Relaxed structures: P4/mmm TiAl(110) on I4/mmm Sr3Ti2O7(001)

1 cell of TiAl(110) on 1 of Sr3Ti2O7(001), with [001] along [010]; the film is strained by −1.8% and −4.1% in the plane and +3.2% along its normal. The learned potential PET-MAD placed the film on the substrate, for up to three pairs of terminations. DFT then relaxed up to 6 Å on each side of the interface, with the rest of the substrate held and the rest of the film rigid, and the same atoms of each slab alone.

The interface (6 Al, 14 O, 6 Sr and 10 Ti atoms), relaxed in r2SCAN+rVV10:
36
Lattice="3.896 0 0 0 3.896 0 0 0 44.8" pbc="T T F"
O 3.892 3.893 7.037
Sr 1.956 1.951 7.237
Ti 0.005 0.002 8.946
O 3.895 1.946 8.985
O 1.947 3.894 8.985
Sr 1.953 1.949 10.968
O 3.894 3.894 10.953
Ti 0 0 12.922
O 1.948 0 12.893
O 0 1.948 12.893
Sr 1.948 1.948 14.691
O 0 0 14.879
O 1.948 1.948 17.166
Sr 0 0 17.354
Ti 1.948 1.948 19.122
O 1.948 0 19.152
O 0 1.948 19.152
Sr 0.001 0.001 21.069
O 1.949 1.947 21.137
Ti 1.949 1.947 23.024
O 0.002 1.947 23.102
O 1.95 3.895 23.102
Sr 0.001 3.895 24.76
O 1.952 1.946 25.235
Ti 1.954 1.945 27.135
Al 0.007 3.892 27.786
Al 0.007 1.944 29.585
Ti 1.955 3.892 29.661
Ti 1.956 1.944 31.693
Al 0.008 3.892 31.668
Al 0.007 1.944 33.733
Ti 1.957 3.892 33.726
Ti 1.954 1.943 35.76
Al 0.006 3.892 35.799
Al 0.004 1.942 37.801
Ti 1.952 3.889 37.796

The strained slab of P4/mmm TiAl(110) alone (6 Al and 6 Ti atoms), relaxed in r2SCAN+rVV10:
12
Lattice="3.896 0 0 0 3.896 0 0 0 24" pbc="T T F"
Ti 1.959 1.942 6.944
Al 0.011 3.89 6.928
Al 0.012 1.942 8.903
Ti 1.96 3.89 8.96
Ti 1.96 1.942 10.979
Al 0.012 3.89 10.97
Al 0.012 1.943 13.013
Ti 1.961 3.89 13.006
Ti 1.958 1.942 15.04
Al 0.011 3.891 15.079
Al 0.008 1.941 17.081
Ti 1.956 3.888 17.076
